Relaxed surfaces of La3ZnO (Imma)

Miller indices refer to the conventional cell with roughly a = 7.2 Å, b = 10.1 Å, c = 7.0 Å. A slab's termination, or an adsorbate's site, needn't be the most stable one. Unless it was free, the lattice is the bulk crystal's, which may come from another functional.

A (010) slab with La10Zn4 beyond the crystal's formula (34 La, 8 O and 12 Zn atoms), relaxed in r2SCAN+rVV10:
54
Lattice="7.0603 0 0 0.0294 14.1206 0 0 0 30.593" pbc="T T F"
La 1.946 5.112 8.6
La 2.067 1.294 8.893
La 1.848 8.937 8.895
La 4.501 3.276 10.212
La 6.468 6.965 10.213
La 4.158 10.549 10.182
La 6.843 13.804 10.183
Zn 0.336 3.247 10.487
Zn 3.571 6.971 10.483
Zn 7.031 10.315 10.81
Zn 3.968 14.035 10.81
La 1.97 12.175 12.235
La 1.953 5.113 12.281
La 1.97 1.595 12.522
La 1.944 8.634 12.52
O 3.728 3.365 12.783
O 0.183 6.866 12.784
O 3.669 10.412 12.8
O 0.272 13.938 12.801
La 5.485 5.115 13.129
La 5.5 12.176 13.12
La 5.528 1.589 13.203
La 5.444 8.642 13.204
Zn 0.094 3.348 15.317
La 3.109 3.475 15.284
La 0.804 6.756 15.284
Zn 3.818 6.881 15.318
Zn 0.108 10.409 15.275
La 3.123 10.534 15.309
La 0.817 13.816 15.309
Zn 3.833 13.943 15.276
La 5.429 1.581 17.39
La 5.542 8.649 17.389
La 5.487 5.115 17.473
La 5.502 12.175 17.464
O 3.654 3.352 17.792
O 0.258 6.878 17.793
O 3.743 10.424 17.809
O 0.199 13.925 17.81
La 1.927 1.575 18.071
La 1.982 8.657 18.073
La 1.974 12.177 18.312
La 1.957 5.116 18.358
Zn 7.019 3.255 19.783
Zn 3.956 6.975 19.783
Zn 0.356 10.32 20.11
Zn 3.591 14.043 20.106
La 4.144 3.486 20.41
La 6.829 6.741 20.411
La 4.519 10.325 20.38
La 6.486 14.014 20.381
La 1.83 1.875 21.7
La 2.079 8.353 21.698
La 1.98 12.178 21.993

A (101) slab (12 La, 4 O and 4 Zn atoms), relaxed in RPBE with the first 10 atoms held:
20
Lattice="7.1846 0 0 -0.0157 7.1845 0 0 0 23.615" pbc="T T F"
La 2 5.605 10.095
O 0 0 10.408
La 1.576 2.012 10.408
O 3.584 3.592 10.408
La 5.593 5.173 10.408
La 5.168 1.58 10.722
Zn 0.071 3.671 12.893
La 3.411 3.851 12.945
La 0.243 7.012 12.945
Zn 3.599 0.007 12.997
La 7.031 0.15 7.946
La 3.735 3.439 7.946
Zn 0.045 3.645 8.237
Zn 3.741 0.149 8.259
La 5.738 2.151 15.273
La 2.138 1.624 15.449
La 5.204 5.734 15.449
O 0.164 0.018 15.513
O 3.603 3.756 15.513
La 1.62 5.224 15.878

A (101) slab (12 La, 4 O and 4 Zn atoms), relaxed in RPBE with the first 10 atoms held:
20
Lattice="7.1846 0 0 -0.0157 7.1845 0 0 0 23.615" pbc="T T F"
La 1.62 5.224 6.487
O 0.164 0.018 6.852
La 2.138 1.624 6.916
O 3.603 3.756 6.852
La 5.204 5.734 6.916
La 5.738 2.151 7.092
Zn 3.599 0.007 9.368
La 3.411 3.851 9.42
La 0.243 7.012 9.42
Zn 0.071 3.671 9.472
La 5.337 1.749 11.692
La 1.742 1.861 11.886
La 5.441 5.339 11.886
O 0.002 0.009 11.997
O 3.593 3.595 11.997
La 1.842 5.446 12.178
Zn 3.687 0.095 13.974
Zn 7.128 3.543 13.956
La 7.076 0.124 14.407
La 3.708 3.484 14.407

A (101) slab with H added as an adsorbate (1 H, 12 La, 4 O and 4 Zn atoms), relaxed in RPBE with the first 10 atoms held:
21
Lattice="7.1846 0 0 -0.0157 7.1845 0 0 0 23.615" pbc="T T F"
La 1.62 5.224 6.487
O 0.164 0.018 6.852
La 2.138 1.624 6.916
O 3.603 3.756 6.852
La 5.204 5.734 6.916
La 5.738 2.151 7.092
Zn 3.599 0.007 9.368
La 3.411 3.851 9.42
La 0.243 7.012 9.42
Zn 0.071 3.671 9.472
La 5.33 1.741 11.525
La 1.77 1.86 11.907
La 5.44 5.366 11.907
O 0 0.032 12.033
O 3.616 3.593 12.033
La 1.804 5.409 12.28
Zn 3.704 0.112 13.915
Zn 0.004 3.604 14.134
La 6.977 0.397 14.467
La 3.982 3.386 14.467
H 6.15 2.563 15.325

A (101) slab with OH added as an adsorbate (1 H, 12 La, 5 O and 4 Zn atoms), relaxed in RPBE with the first 10 atoms held:
22
Lattice="7.1846 0 0 -0.0157 7.1845 0 0 0 23.615" pbc="T T F"
La 1.62 5.224 6.487
O 0.164 0.018 6.852
La 2.138 1.624 6.916
O 3.603 3.756 6.852
La 5.204 5.734 6.916
La 5.738 2.151 7.092
Zn 3.599 0.007 9.368
La 3.411 3.851 9.42
La 0.243 7.012 9.42
Zn 0.071 3.671 9.472
La 5.329 1.741 11.549
La 1.751 1.869 11.911
La 5.449 5.348 11.91
O 7.181 0.028 12.04
O 3.612 3.589 12.04
La 1.837 5.441 12.242
Zn 3.659 0.068 13.845
Zn 0.047 3.648 13.931
La 6.851 0.403 14.548
La 3.988 3.26 14.548
O 5.578 1.99 15.953
H 6.049 2.463 16.663

A (112) slab (24 La, 8 O and 8 Zn atoms), relaxed in r2SCAN+rVV10 with the first 15 atoms held:
40
Lattice="7.0603 0 0 -3.4323 11.8136 0 0 0 27.3763" pbc="T T F"
O 3.643 5.412 11.466
La 5.657 3.883 11.782
Zn 3.739 9.732 12.134
La -0.077 9.938 12.109
La 2.123 3.593 12.313
O 0.12 2.212 12.956
La 5.177 0.83 13.599
La 3.945 6.3 13.802
Zn 0.128 6.506 13.778
La 1.644 0.54 14.13
O 0.225 10.825 14.445
La 2.239 9.296 14.761
Zn 3.754 3.331 15.113
La -0.062 3.537 15.088
La -1.294 9.006 15.292
La 0.31 7.294 7.871
La 6.22 2.039 8.129
Zn 3.501 7.727 8.325
O 0.148 0.123 8.627
La -1.566 10.235 8.571
La 3.278 4.534 9.106
Zn 0.212 4.692 9.426
La 1.985 10.324 9.397
O 0.079 8.68 9.845
Zn 3.982 1.265 10.549
La -1.816 7.248 10.708
La 0.701 0.835 10.937
La 1.726 7.065 11.114
O 3.728 7.632 16.044
La 1.609 6.301 16.605
La 0.84 11.697 16.683
Zn 0.394 0.052 16.829
La 5.263 5.913 17.244
O 0.196 4.312 17.463
La 2.486 3.203 17.787
Zn -0.047 8.897 18.034
La 3.474 8.98 18.082
La 6.055 2.426 18.463
O 3.853 1.403 18.65
La -1.16 11.751 19.348

A (110) slab (36 La, 12 O and 12 Zn atoms), relaxed in r2SCAN+rVV10 with the first 34 atoms held:
60
Lattice="7.0603 0 0 0.2545 12.0783 0 0 0 33.1213" pbc="T T F"
La 5.551 2.555 12.19
Zn 3.649 5.931 12.19
La 2.148 8.594 12.19
Zn 7.306 11.97 12.19
La 2.018 3.126 12.39
La 5.675 9.165 12.39
O 7.075 3.987 13.647
O 3.672 10.026 13.647
La 5.072 4.847 14.905
La 1.669 10.886 14.905
Zn 3.441 2.042 15.104
La 1.538 5.418 15.104
Zn 7.098 8.081 15.104
La 5.196 11.457 15.104
La 0.197 2.1 15.303
La 3.854 8.139 15.303
O 3.552 5.98 16.561
O 7.21 12.019 16.561
La 3.25 3.821 17.818
La 6.908 9.86 17.818
La 1.909 0.502 18.017
Zn 7.067 3.879 18.017
La 5.566 6.542 18.017
Zn 3.664 9.918 18.017
La 5.436 1.074 18.217
La 2.033 7.113 18.217
O 3.432 1.934 19.474
O 7.09 7.973 19.474
La 1.429 2.794 20.732
La 5.086 8.834 20.732
La 4.956 3.366 20.931
Zn 3.455 6.028 20.931
La 1.553 9.405 20.931
Zn 7.113 12.068 20.931
O 7.009 0.115 8.378
La 1.299 6.663 8.912
La 4.967 0.805 8.983
La 1.523 1.542 9.14
La 4.983 7.525 9.342
La 0.541 10.157 9.385
La 3.951 4.294 9.55
Zn 3.67 10.178 9.644
Zn 6.999 4.01 9.674
O 3.539 2.041 10.673
O 7.223 7.973 10.681
La 3.454 11.977 12.043
La 6.858 5.932 12.076
La 0.247 6.028 21.045
La 3.905 12.061 21.078
O 6.942 3.986 22.44
O 3.565 9.919 22.449
Zn 7.165 7.95 23.448
Zn 3.434 1.782 23.477
La 3.153 7.666 23.571
La 6.563 1.802 23.737
La 2.122 4.435 23.779
La 5.582 10.418 23.982
La 2.137 11.155 24.138
La 5.806 5.297 24.21
O 7.155 11.845 24.744

A (031) slab (24 La, 8 O and 8 Zn atoms), relaxed in r2SCAN+rVV10 with the first 17 atoms held:
40
Lattice="7.172 0 0 -3.586 11.5365 0 0 0 26.9398" pbc="T T F"
La -1.793 7.662 11.17
La 1.793 7.662 11.17
O 3.586 9.372 11.613
La 0 4.715 12.147
La -1.793 11.082 12.055
La 1.793 11.082 12.055
Zn 3.586 5.246 12.402
O 3.586 0.959 13.114
Zn 0 8.208 13.826
La 3.586 8.739 14.081
La 1.793 2.373 14.173
La 5.379 2.373 14.173
O 0 4.083 14.615
La -1.793 5.793 15.058
La 1.793 5.793 15.058
La 0 10.963 15.15
Zn 3.586 11.494 15.405
La 0 7.639 8.063
La 1.897 1.125 8.454
La 5.275 1.125 8.454
Zn 3.586 7.042 8.567
O 3.586 2.957 8.651
La 1.745 4.625 8.989
La 5.427 4.625 8.989
La 3.586 9.924 8.991
Zn 0 10.218 9.584
O 0 6.191 10.027
Zn 0 1.993 10.826
La 3.586 2.571 11.192
O 3.586 7.154 16.208
Zn 3.586 2.913 16.735
La 0 3.514 17.165
La -1.818 8.669 17.223
La 1.818 8.669 17.223
O 0 10.385 17.593
Zn 0 6.36 17.843
La 1.824 0.574 18.095
La 5.348 0.574 18.095
La 3.586 5.624 18.159
O 0 1.768 18.669

A (112) slab (24 La, 8 O and 8 Zn atoms), relaxed in r2SCAN+rVV10 with the first 16 atoms held:
40
Lattice="7.0603 0 0 -3.4323 11.8136 0 0 0 26.9125" pbc="T T F"
La 5.177 0.83 11.442
La 3.945 6.3 11.645
Zn 0.128 6.506 11.621
La 1.644 0.54 11.973
O 0.225 10.825 12.288
La 2.239 9.296 12.604
La -0.062 3.537 12.931
Zn 3.754 3.331 12.956
La -1.294 9.006 13.135
O 3.763 7.624 13.778
La 1.759 6.243 14.421
Zn 0.143 0.104 14.6
La 0.527 11.712 14.624
La 5.286 5.953 14.952
O 0.24 4.424 15.267
La 2.254 2.895 15.583
O -0.144 8.276 8.301
La 4.823 7.542 8.463
La 0.303 0.857 8.662
Zn 3.639 1.296 8.944
La 1.297 6.616 8.873
O 3.603 5.591 9.329
La 5.569 3.931 9.478
La 0.174 10.018 9.779
La 2.148 3.628 10.18
Zn 3.884 9.969 10.172
O 0.111 2.197 10.649
Zn 0.498 8.843 15.775
La 3.586 9.065 15.784
La 5.754 2.523 15.975
O 3.792 1.205 16.857
Zn 3.8 5.31 17.446
La -1.574 11.434 17.49
La 0.281 5.059 17.787
La 1.968 11.351 18.019
La -1.049 7.95 18.087
O 3.816 9.65 18.2
Zn 0.336 2.073 18.451
La 3.619 2.595 18.835
La 2.627 7.762 18.911

A (132) slab (30 La, 10 O and 10 Zn atoms), relaxed in r2SCAN+rVV10 with the first 17 atoms held:
50
Lattice="7.0603 0 0 3.1778 15.4509 0 0 0 26.6922" pbc="T T F"
Zn 10.112 15.16 11.411
La 8.325 7.425 11.704
O 3.388 2.187 12.039
La 8.689 12.4 12.375
Zn 6.903 4.666 12.668
La 3.086 4.553 12.842
La 5.162 12.625 12.937
O 3.268 7.041 13.178
La 1.374 1.457 13.42
La 3.45 9.529 13.514
Zn 6.694 9.417 13.689
La 4.908 1.682 13.981
O 3.148 11.895 14.317
La 5.272 6.657 14.653
Zn 6.663 14.374 14.945
La 9.907 14.261 15.12
La 1.745 6.882 15.215
La 5.771 9.287 7.961
Zn 3.14 0.163 8.338
La 6.493 0.769 8.388
La 2.095 8.407 8.474
La 6.753 5.581 8.728
La 8.058 12.519 8.714
O 6.913 3.049 8.855
La 4.622 13.081 9.444
Zn 3.093 5.567 9.526
O 6.914 7.839 9.677
La 1.939 2.744 9.967
Zn 3.297 10.382 10.473
La 5.366 3.073 10.74
La 6.644 10.266 10.693
O 6.69 12.8 10.884
La 4.86 7.355 11.169
La 6.943 15.244 11.18
O 6.914 1.307 15.485
La 8.188 11.129 15.634
La 7.033 3.838 15.676
Zn 3.243 3.657 15.886
La 4.608 11.32 16.404
O 6.719 6.28 16.664
Zn 3.495 8.517 16.937
La 1.879 0.918 17.051
O 6.667 10.967 17.482
La 5.403 1.373 17.585
La 6.846 8.533 17.643
La 4.469 5.65 17.848
Zn 3.261 13.759 17.953
La 7.064 13.396 18.208
O 3.663 0.139 18.365
La 7.824 4.852 18.39

A (011) slab (36 La, 12 O and 12 Zn atoms), relaxed in r2SCAN+rVV10 with the first 30 atoms held:
60
Lattice="7.0603 0 0 -0.2251 12.3561 0 0 0 32.7284" pbc="T T F"
Zn 3.306 6.112 12.018
Zn 6.724 12.29 12.018
La 5.417 3.194 12.502
La 1.774 9.372 12.502
O 3.403 2.006 13.516
O 6.821 8.184 13.516
La 1.389 0.819 14.53
La 4.807 6.997 14.53
Zn 6.917 4.079 15.014
Zn 3.274 10.257 15.014
La 4.922 0.821 15.135
La 3.101 3.91 15.135
La 1.28 6.999 15.135
La 6.519 10.088 15.135
O 3.283 6.099 16.364
O 6.701 12.277 16.364
La 0.047 2.109 17.593
La 5.286 5.198 17.593
La 3.465 8.287 17.593
La 1.644 11.376 17.593
Zn 3.292 1.941 17.714
Zn 6.709 8.119 17.714
La 1.759 5.2 18.198
La 5.177 11.378 18.198
O 6.806 4.013 19.212
O 3.163 10.191 19.212
La 4.792 2.825 20.226
La 1.149 9.004 20.226
Zn 3.26 6.085 20.71
Zn 6.677 12.263 20.71
O 6.453 12.141 8.258
La 1.107 4.789 8.615
La 4.814 10.704 8.645
La 6.394 1.796 9.321
Zn 3.132 1.968 9.385
Zn 6.563 7.945 9.393
La 1.251 11.314 9.374
La 4.814 5.125 9.486
La 2.831 7.965 9.503
O 6.904 4.061 10.598
O 3.282 10.216 10.609
La 3.774 0.063 11.846
La 1.838 3.139 11.837
La 0.106 6.217 11.908
La 5.285 9.339 11.886
La 1.281 2.858 20.842
La 6.459 5.981 20.821
La 4.728 9.058 20.891
La 2.792 12.135 20.882
O 3.284 1.981 22.119
O 6.722 8.136 22.13
La 3.735 4.233 23.225
La 1.752 7.072 23.243
Zn 0.003 4.252 23.335
Zn 3.434 10.229 23.343
La 5.315 0.884 23.354
La 0.172 10.402 23.407
La 1.752 1.494 24.083
La 5.459 7.409 24.113
O 0.113 0.056 24.47
